Relaxed structures: Cs2MgSnTe4

Films of Cs2MgSnTe4 with (100) faces were cut to different thicknesses. Each has the bulk's composition, and bare surfaces. The in-plane lattice was held at the bulk's, and all atoms relaxed.

Cs2MgSnTe4 (I-42m), relaxed in HSE06 (VASP):
{"group": "I-42m", "cell": {"a": 9.299, "c": 7.5}, "sites": [["Cs", "4c", 0, 0.5, 0], ["Mg", "2a", 0, 0, 0], ["Sn", "2b", 0, 0, 0.5], ["Te", "8i", 0.1593, 0.1593, 0.7411]]}

The (100) surface of Cs2MgSnTe4 (I-42m), 4.5 Å film, relaxed in HSE06 (VASP):
8
Lattice="9.2984 0 0 0 7.4993 0 0 0 16.001" pbc="T T F"
Te 3.097 1.812 6.595
Te 6.202 5.688 6.595
Cs 0 0 8
Sn 4.649 0 8
Cs 0 3.75 8
Mg 4.649 3.75 8
Te 6.202 1.812 9.406
Te 3.097 5.688 9.406

The (100) surface of Cs2MgSnTe4 (I-42m), 4.5 Å film, relaxed in PBEsol (VASP):
8
Lattice="9.051 0 0 0 7.3936 0 0 0 16.001" pbc="T T F"
Te 2.987 1.793 6.554
Te 6.064 5.6 6.554
Cs 0 0 8
Sn 4.525 0 8
Cs 0 3.697 8
Mg 4.525 3.697 8
Te 6.064 1.793 9.447
Te 2.987 5.6 9.447

The (100) surface of Cs2MgSnTe4 (I-42m), 4.5 Å film, relaxed in r2SCAN (VASP):
8
Lattice="9.2824 0 0 0 7.4917 0 0 0 16.001" pbc="T T F"
Te 3.09 1.816 6.578
Te 6.192 5.675 6.578
Cs 0 0 8
Sn 4.641 0 8
Cs 0 3.746 8
Mg 4.641 3.746 8
Te 6.192 1.816 9.423
Te 3.09 5.675 9.423

The (100) surface of Cs2MgSnTe4 (I-42m), 9.0 Å film, relaxed in HSE06 (VASP):
16
Lattice="9.2984 0 0 0 7.4993 0 0 0 20.5257" pbc="T T F"
Te 3.122 1.802 6.432
Te 6.176 5.697 6.432
Sn 4.649 0 7.84
Mg 4.649 3.75 7.822
Cs 0 0 8.089
Cs 0 3.75 8.09
Te 6.132 1.814 9.344
Te 3.166 5.685 9.344
Te 1.483 1.936 11.182
Te 7.815 5.564 11.182
Cs 4.649 0 12.436
Cs 4.649 3.75 12.437
Mg 0 0 12.704
Sn 0 3.75 12.686
Te 7.771 1.948 14.094
Te 1.527 5.552 14.094

The (100) surface of Cs2MgSnTe4 (I-42m), 9.0 Å film, relaxed in PBEsol (VASP):
16
Lattice="9.051 0 0 0 7.3936 0 0 0 20.5257" pbc="T T F"
Te 3.052 1.796 6.534
Te 5.999 5.597 6.534
Cs 0 0 8.044
Sn 4.525 0 8.01
Cs 0 3.697 8.03
Mg 4.525 3.697 8.018
Te 6.056 1.787 9.522
Te 2.995 5.607 9.522
Te 1.53 1.91 11.004
Te 7.521 5.484 11.004
Mg 0 0 12.508
Cs 4.525 0 12.496
Sn 0 3.697 12.515
Cs 4.525 3.697 12.481
Te 7.577 1.901 13.991
Te 1.474 5.493 13.991

The (100) surface of Cs2MgSnTe4 (I-42m), 9.0 Å film, relaxed in r2SCAN (VASP):
16
Lattice="9.2824 0 0 0 7.4917 0 0 0 20.5257" pbc="T T F"
Te 3.129 1.807 6.447
Te 6.153 5.684 6.447
Sn 4.641 0 7.886
Mg 4.641 3.746 7.869
Cs 0 3.746 8.04
Cs 0 0 8.055
Te 6.142 1.819 9.393
Te 3.14 5.672 9.393
Te 1.501 1.927 11.133
Te 7.781 5.565 11.133
Cs 4.641 0 12.485
Cs 4.641 3.746 12.471
Sn 0 3.746 12.64
Mg 0 0 12.656
Te 7.77 1.939 14.078
Te 1.512 5.553 14.078

The (100) surface of Cs2MgSnTe4 (I-42m), 13.6 Å film, relaxed in HSE06 (VASP):
24
Lattice="9.2984 0 0 0 7.4993 0 0 0 25.0503" pbc="T T F"
Te 3.147 1.806 6.422
Te 6.151 5.693 6.422
Mg 4.649 3.75 7.845
Sn 4.649 0 7.855
Cs 0 0 7.967
Cs 0 3.75 7.956
Te 6.152 1.808 9.344
Te 3.146 5.691 9.344
Te 1.484 1.941 11.047
Te 7.815 5.558 11.047
Mg 0 0 12.525
Cs 4.649 0 12.525
Sn 0 3.75 12.525
Cs 4.649 3.75 12.525
Te 7.815 1.941 14.004
Te 1.484 5.558 14.004
Te 3.146 1.808 15.706
Te 6.152 5.691 15.706
Cs 0 0 17.083
Cs 0 3.75 17.095
Sn 4.649 0 17.196
Mg 4.649 3.75 17.206
Te 6.151 1.806 18.629
Te 3.147 5.693 18.629

The (100) surface of Cs2MgSnTe4 (I-42m), 13.6 Å film, relaxed in PBEsol (VASP):
24
Lattice="9.051 0 0 0 7.3936 0 0 0 25.0503" pbc="T T F"
Te 3.057 1.797 6.554
Te 5.994 5.597 6.554
Cs 0 0 8.031
Sn 4.525 0 8.035
Cs 0 3.697 8.017
Mg 4.525 3.697 8.041
Te 6.07 1.787 9.529
Te 2.981 5.607 9.529
Te 1.494 1.904 11.014
Te 7.557 5.489 11.014
Mg 0 0 12.525
Cs 4.525 0 12.525
Sn 0 3.697 12.525
Cs 4.525 3.697 12.525
Te 7.557 1.904 14.037
Te 1.494 5.489 14.037
Te 2.981 1.787 15.521
Te 6.07 5.607 15.521
Cs 0 0 17.02
Sn 4.525 0 17.016
Cs 0 3.697 17.034
Mg 4.525 3.697 17.01
Te 5.994 1.797 18.496
Te 3.057 5.597 18.496

The (100) surface of Cs2MgSnTe4 (I-42m), 13.6 Å film, relaxed in r2SCAN (VASP):
24
Lattice="9.2824 0 0 0 7.4917 0 0 0 25.0503" pbc="T T F"
Te 3.147 1.811 6.421
Te 6.136 5.681 6.421
Cs 0 0 7.95
Sn 4.641 0 7.876
Cs 0 3.746 7.928
Mg 4.641 3.746 7.866
Te 6.159 1.816 9.37
Te 3.124 5.676 9.37
Te 1.489 1.931 11.031
Te 7.794 5.561 11.031
Mg 0 0 12.525
Cs 4.641 0 12.525
Sn 0 3.746 12.525
Cs 4.641 3.746 12.525
Te 7.794 1.931 14.019
Te 1.489 5.561 14.019
Te 3.124 1.816 15.681
Te 6.159 5.676 15.681
Cs 0 0 17.101
Cs 0 3.746 17.122
Sn 4.641 0 17.175
Mg 4.641 3.746 17.184
Te 6.136 1.811 18.629
Te 3.147 5.681 18.629
